Relaxed surfaces of Th13Te12O14 (I4/mmm)

Miller indices refer to the conventional cell with roughly a = 4.1 Å, c = 98.3 Å. A slab's termination, or an adsorbate's site, needn't be the most stable one. Unless it was free, the lattice is the bulk crystal's, which may come from another functional.

A (1 1 14) slab (56 O, 48 Te and 52 Th atoms), relaxed in r2SCAN+rVV10 with the first 62 atoms held:
156
Lattice="5.8012 0 0 0 53.2 0 0 0 26.9885" pbc="T T F"
O 1.45 0.109 11.606
O 4.351 0.109 11.606
Te 0 11.507 11.605
Th 2.901 26.646 11.58
O 1.45 8.373 11.88
O 4.351 8.373 11.88
Te 2.901 19.77 11.879
Th 0 34.91 11.854
Te 2.901 50.177 11.881
Te 0 5.239 12.155
O 1.45 16.637 12.154
O 4.351 16.637 12.154
Te 0 28.034 12.153
Th 2.901 43.237 12.154
Te 2.901 13.503 12.429
O 1.45 24.9 12.428
O 4.351 24.9 12.428
Te 2.901 36.296 12.426
Th 0 51.563 12.454
Th 2.901 6.627 12.728
Te 0 21.767 12.703
O 1.45 33.164 12.702
O 4.351 33.164 12.702
Th 0 14.891 13.002
Te 2.901 30.03 12.977
O 1.45 41.435 12.979
O 4.351 41.435 12.979
Te 0 38.281 13.245
Th 0 45.703 13.172
Th 2.901 23.155 13.276
Th 2.901 0.748 13.438
Th 0 31.418 13.55
Th 0 9.011 13.712
Te 2.901 47.086 13.743
Th 2.901 39.663 13.816
Te 0 2.136 14.011
Th 2.901 17.275 13.987
O 1.45 43.932 14.01
O 4.351 43.932 14.01
Te 2.901 10.399 14.286
Th 0 25.539 14.261
O 1.45 52.202 14.287
O 4.351 52.202 14.287
Th 2.901 33.803 14.535
O 1.45 7.266 14.561
O 4.351 7.266 14.561
Te 0 18.663 14.56
Te 0 49.07 14.562
Te 2.901 4.132 14.836
O 1.45 15.53 14.835
O 4.351 15.53 14.835
Te 2.901 26.927 14.834
Th 0 42.13 14.835
Te 0 12.396 15.11
O 1.45 23.793 15.109
O 4.351 23.793 15.109
Te 0 35.189 15.107
Th 2.901 50.456 15.135
Th 0 5.52 15.409
Te 2.901 20.66 15.384
O 1.45 32.057 15.383
O 4.351 32.057 15.383
Te 2.901 49.086 7.9
Te 0 4.323 8.195
Th 0 47.801 8.213
Te 2.901 12.506 8.424
Th 2.901 3.088 8.502
Th 0 11.234 8.656
Te 0 20.756 8.677
Th 2.901 19.499 8.927
O 1.334 46.128 8.871
O 4.467 46.128 8.871
Te 2.901 29.063 9.036
O 1.608 1.359 9.119
O 4.193 1.359 9.119
Te 0 51.366 9.055
Th 0 27.744 9.21
O 1.301 9.533 9.312
O 4.5 9.533 9.312
Te 0 37.301 9.255
Te 2.901 6.411 9.358
Th 2.901 36.019 9.481
Te 0 14.659 9.62
O 1.603 17.793 9.586
O 4.198 17.793 9.586
Th 0 44.339 9.76
Th 2.901 52.741 9.793
Te 2.901 22.912 9.894
O 1.309 26.089 9.913
O 4.492 26.089 9.913
Th 0 7.752 10.059
Te 0 31.18 10.188
O 1.593 34.355 10.191
O 4.208 34.355 10.191
Th 2.901 16.002 10.333
Te 2.901 39.422 10.44
O 1.315 42.629 10.48
O 4.487 42.629 10.48
Th 2.901 46.832 10.463
Th 0 24.296 10.609
Th 0 1.839 10.689
Th 2.901 10.055 10.906
Th 2.901 32.563 10.872
Th 0 18.304 11.162
Th 0 40.844 11.163
Te 0 48.309 11.171
O 1.435 45.108 11.398
O 4.366 45.108 11.398
Te 2.901 3.366 11.492
Te 0 28.8 15.497
O 1.466 40.258 15.59
O 4.336 40.258 15.59
Th 2.901 13.862 15.827
Te 2.901 37.057 15.817
Th 2.901 44.522 15.825
Th 0 22.112 16.082
Th 0 52.803 16.117
Th 2.901 30.327 16.299
Th 2.901 7.87 16.38
Th 0 38.534 16.525
O 1.586 42.738 16.508
O 4.215 42.738 16.508
Te 0 45.944 16.548
Th 0 16.165 16.656
Te 2.901 0.987 16.8
O 1.308 51.011 16.798
O 4.493 51.011 16.798
Th 2.901 24.414 16.929
O 1.592 6.077 17.076
O 4.209 6.077 17.076
Te 0 9.254 17.094
Th 0 32.626 17.196
Th 2.901 41.027 17.229
O 1.298 14.373 17.402
O 4.504 14.373 17.402
Te 2.901 17.507 17.368
Th 0 49.347 17.508
Te 0 25.755 17.63
O 1.6 22.633 17.676
O 4.201 22.633 17.676
Te 2.901 48.066 17.734
Th 2.901 4.422 17.779
O 1.293 30.807 17.87
O 4.508 30.807 17.87
Te 2.901 34 17.934
Te 0 3.103 17.953
Th 0 12.668 18.061
O 1.567 39.238 18.117
O 4.235 39.238 18.117
Te 2.901 11.41 18.312
Th 2.901 20.932 18.332
Th 0 29.078 18.487
Te 0 19.66 18.565
Te 2.901 27.843 18.794
Th 2.901 37.565 18.776
Te 0 36.28 19.089

A (109) slab (42 O, 36 Te and 39 Th atoms), relaxed in r2SCAN+rVV10 with the first 63 atoms held:
117
Lattice="4.1021 0 0 -2.051 52.5236 0 0 0 30.3033" pbc="T T F"
Te 2.051 28.374 12.091
Te 0 34.322 12.133
O 2.051 23.018 12.271
Th 0 46.421 12.294
Th 2.051 40.886 12.407
O 0 6.358 12.589
Te 0 1.015 12.775
O 2.051 47.655 12.757
Th 0 13.12 12.937
Th 2.051 7.565 13.043
O 0 30.988 13.072
Te 2.051 19.684 13.21
Te 0 25.631 13.252
O 2.051 14.327 13.391
Th 0 37.75 13.42
Th 2.051 32.195 13.526
Te 2.051 44.3 13.688
O 2.051 50.184 13.706
O 2.051 38.958 13.873
Th 0 4.429 14.056
O 0 22.297 14.192
Th 0 51.417 14.169
Te 2.051 10.993 14.33
Te 0 16.941 14.372
O 2.051 5.637 14.51
Th 0 29.059 14.539
Th 2.051 23.505 14.645
O 0 46.934 14.677
Te 2.051 35.623 14.813
Te 0 41.569 14.854
O 2.051 30.267 14.993
Th 2.051 48.199 15.152
O 0 13.607 15.311
Te 2.051 2.304 15.449
Te 0 8.25 15.491
O 0 49.463 15.626
Th 0 20.369 15.658
Th 2.051 14.814 15.764
O 0 38.237 15.794
Te 2.051 26.933 15.932
Te 0 32.88 15.974
O 2.051 21.576 16.112
Th 0 44.98 16.134
Th 2.051 39.445 16.247
O 0 4.916 16.43
O 2.051 46.213 16.597
Te 2.051 52.097 16.615
Th 0 11.678 16.778
Th 2.051 6.124 16.883
O 0 29.546 16.913
Te 2.051 18.242 17.051
Te 0 24.19 17.093
O 2.051 12.886 17.231
Th 0 36.308 17.26
Th 2.051 30.754 17.366
Te 2.051 42.858 17.529
O 2.051 48.742 17.547
O 2.051 37.516 17.714
Th 0 2.987 17.897
O 0 20.856 18.032
Th 0 49.976 18.01
Te 2.051 9.551 18.17
Te 0 15.499 18.212
Te 0 11.083 7.702
Te 0 2.224 8.807
O 0 7.742 8.91
Th 2.051 9.087 9.188
Th 0 14.367 9.289
Te 0 27.011 9.287
O 2.051 15.295 9.521
O 2.051 51.489 10.081
Th 2.051 0.323 10.326
Th 0 5.94 10.274
Te 0 18.303 10.28
Te 2.051 12.256 10.528
O 0 23.682 10.519
O 2.051 7.008 10.634
Th 2.051 25.088 10.791
Th 0 30.473 10.873
Te 0 42.827 10.898
O 0 48.198 11.021
O 2.051 31.346 11.076
O 0 15.011 11.433
Th 2.051 49.663 11.41
Te 2.051 3.756 11.546
Te 0 9.653 11.661
Th 2.051 16.391 11.787
Th 0 21.932 11.878
O 0 50.816 11.909
O 0 39.483 12.091
O 2.051 4.391 18.213
Th 2.051 21.942 18.426
O 0 45.581 18.395
Th 0 27.482 18.516
Te 2.051 34.221 18.642
Te 0 40.117 18.757
O 2.051 28.863 18.87
Th 2.051 46.734 18.893
O 0 12.527 19.227
O 0 48.2 19.283
Te 2.051 1.046 19.405
Th 2.051 13.4 19.43
Th 0 18.786 19.512
O 0 36.865 19.669
O 2.051 20.192 19.785
Te 0 31.617 19.775
Te 2.051 25.57 20.023
Th 2.051 37.934 20.03
Th 0 43.55 19.978
O 2.051 44.908 20.223
O 0 28.579 20.782
Te 2.051 16.862 21.016
Th 2.051 29.507 21.014
Th 0 34.786 21.115
O 2.051 36.132 21.393
Te 2.051 41.649 21.497
Te 2.051 32.791 22.601

A (103) slab (42 O, 36 Te and 39 Th atoms), relaxed in r2SCAN+rVV10 with the first 41 atoms held:
117
Lattice="4.1021 0 0 -2.051 49.5565 0 0 0 27.6044" pbc="T T F"
Te 2.051 43.896 11.654
Te 2.051 12.67 11.88
Th 0 29.781 11.954
O 0 46.688 12.003
O 2.051 31.061 12.115
O 0 15.44 12.227
Th 2.051 48.028 12.171
O 0 49.369 12.338
Th 2.051 16.72 12.387
Te 0 33.83 12.461
Te 0 2.604 12.688
Te 2.051 20.353 12.842
Th 0 37.463 12.916
Th 0 6.222 13.141
O 2.051 38.743 13.076
O 0 23.123 13.188
O 2.051 7.502 13.301
Th 2.051 24.403 13.348
Te 0 41.512 13.422
Te 0 10.272 13.647
Te 2.051 28.036 13.803
Th 0 45.126 13.875
O 2.051 46.434 14.038
Th 0 13.905 14.102
O 0 30.806 14.15
O 2.051 15.185 14.262
Th 2.051 32.086 14.31
O 2.051 49.114 14.374
Th 2.051 0.865 14.537
Te 0 17.955 14.609
Te 2.051 35.719 14.764
Te 2.051 4.48 14.99
Th 0 21.588 15.063
O 0 38.489 15.111
O 2.051 22.868 15.224
O 0 7.248 15.336
Th 2.051 39.769 15.271
Th 2.051 8.528 15.496
Te 0 25.638 15.57
Te 2.051 43.387 15.724
Te 2.051 12.161 15.951
Te 2.051 13.756 7.616
Th 0 30.626 8.022
Te 0 33.994 8.038
O 0 46.826 8.137
Te 0 2.465 8.174
O 2.051 31.391 8.321
O 0 16.257 8.432
Th 2.051 48.494 8.394
Th 2.051 17.057 8.496
Te 2.051 21.343 8.524
Te 2.051 28.227 8.775
O 0 49.337 8.77
Th 0 38.203 9.061
O 2.051 39.055 9.125
Te 0 41.88 9.084
Th 0 6.943 9.295
Te 0 10.419 9.288
O 2.051 7.745 9.393
O 0 23.924 9.354
Th 2.051 24.738 9.421
Th 0 14.315 9.896
Th 0 45.596 9.863
O 2.051 46.825 10.01
O 0 31.228 10.131
Th 2.051 32.796 10.21
O 2.051 15.745 10.274
Th 2.051 1.401 10.374
O 2.051 49.522 10.422
Te 0 18.62 10.489
Te 2.051 36.181 10.546
Te 2.051 4.88 10.79
Th 0 21.975 10.887
O 0 39.05 11.055
O 2.051 23.426 11.212
Th 2.051 40.515 11.152
O 0 7.723 11.337
Th 2.051 9.249 11.34
Te 0 26.336 11.442
O 0 46.239 15.958
Th 0 29.088 16.117
O 2.051 30.606 16.126
Th 2.051 47.383 16.247
O 0 14.945 16.256
O 0 48.916 16.511
Th 2.051 16.383 16.552
Te 0 33.444 16.605
Te 0 2.205 16.74
Te 2.051 19.7 16.974
Th 0 36.86 17.126
O 2.051 38.314 17.135
Th 0 5.477 17.216
O 0 22.572 17.175
O 2.051 6.997 17.334
Te 0 41.156 17.431
Th 2.051 24.017 17.548
O 2.051 45.864 17.903
Th 0 13.666 18.044
Th 0 44.493 17.971
O 0 30.618 18.072
O 2.051 14.428 18.17
Te 2.051 27.901 18.159
Th 2.051 31.433 18.156
Th 2.051 0.467 18.414
Te 0 9.959 18.424
O 2.051 49.1 18.612
Te 0 16.985 18.934
Th 0 21.286 18.965
O 2.051 22.073 19.017
O 0 38.457 19.09
Th 2.051 39.331 19.124
O 0 6.82 19.199
Te 2.051 35.595 19.165
Te 2.051 4.122 19.345
Th 2.051 7.637 19.402
Te 0 24.558 19.838
Te 2.051 43.003 19.921

A (107) slab (42 O, 36 Te and 39 Th atoms), relaxed in r2SCAN+rVV10 with the first 41 atoms held:
117
Lattice="4.1021 0 0 -2.051 51.2261 0 0 0 27.4315" pbc="T T F"
Te 2.051 8.315 11.748
Te 0 30.264 11.746
Th 0 1.749 11.967
O 2.051 46.199 12.125
Te 2.051 24.33 12.15
O 2.051 2.987 12.329
Th 0 17.764 12.37
O 0 10.995 12.53
Te 2.051 40.331 12.549
Th 0 47.464 12.495
O 2.051 19.002 12.731
Th 0 33.779 12.772
Th 2.051 12.233 12.892
O 0 27.01 12.933
Te 0 5.667 13.111
O 2.051 35.017 13.134
Th 2.051 28.248 13.294
O 0 43.031 13.337
Te 0 21.682 13.514
Te 0 50.961 13.516
Th 2.051 44.328 13.716
Te 2.051 15.748 13.918
Te 0 37.695 13.916
Th 0 9.182 14.137
O 0 45.624 14.094
O 0 2.413 14.298
Te 2.051 31.763 14.32
O 2.051 10.42 14.499
Th 0 25.197 14.54
Th 2.051 3.651 14.659
O 0 18.427 14.7
O 2.051 26.435 14.901
Th 0 41.192 14.937
Te 2.051 48.325 14.883
Th 2.051 19.666 15.062
O 0 34.442 15.103
Te 0 13.1 15.281
O 2.051 42.456 15.306
Th 2.051 35.681 15.464
Te 2.051 7.165 15.685
Te 0 29.114 15.684
Te 2.051 10.109 7.711
Te 2.051 26.034 8.108
Th 0 3.273 8.232
O 2.051 47.678 8.246
Te 2.051 42.481 8.43
Te 2.051 0.761 8.63
O 2.051 3.945 8.64
Th 0 19.25 8.637
Th 0 48.569 8.72
Te 0 6.538 8.84
O 0 12.444 8.947
O 2.051 19.944 9.036
Th 2.051 13.233 9.092
Te 2.051 16.747 9.065
Th 0 35.246 9.07
Te 0 22.547 9.248
O 0 28.4 9.245
O 2.051 35.939 9.442
Th 2.051 29.153 9.453
Te 0 38.538 9.613
Te 2.051 32.746 9.664
Th 2.051 45.328 9.926
Th 0 10.285 10.06
O 0 47.034 10.209
O 0 44.545 10.297
O 0 3.446 10.409
Th 0 26.248 10.456
Th 2.051 5.05 10.73
O 2.051 11.639 10.671
O 0 19.453 10.813
Th 0 42.388 10.941
Te 2.051 49.69 10.928
O 2.051 27.586 11.044
Th 2.051 21.054 11.124
O 0 35.492 11.235
Te 0 14.458 11.361
Th 2.051 37.09 11.518
O 2.051 43.533 11.519
Th 0 0.34 15.914
O 2.051 45.123 15.912
Te 2.051 22.971 16.07
O 2.051 1.938 16.197
Th 0 16.376 16.308
O 0 9.844 16.388
Te 2.051 38.966 16.504
Th 0 46.268 16.491
O 2.051 17.976 16.619
Th 0 32.38 16.702
O 0 25.79 16.76
Th 2.051 11.181 16.975
O 2.051 33.984 17.022
O 0 44.111 17.135
O 0 41.622 17.223
Th 2.051 27.144 17.372
Th 2.051 43.328 17.506
Te 0 4.684 17.767
Te 0 50.118 17.819
O 0 1.491 17.99
Th 0 8.277 17.978
O 2.051 9.03 18.187
Te 2.051 14.883 18.183
Th 0 24.197 18.339
Th 2.051 2.184 18.362
O 0 17.486 18.395
Te 0 20.683 18.366
O 2.051 24.986 18.485
Te 2.051 30.892 18.592
Th 0 40.087 18.712
Th 2.051 18.18 18.794
O 0 33.484 18.792
Te 0 36.669 18.802
Te 2.051 46.175 19.002
Th 2.051 34.157 19.2
O 2.051 40.978 19.186
Te 0 11.396 19.323
Te 0 27.32 19.72
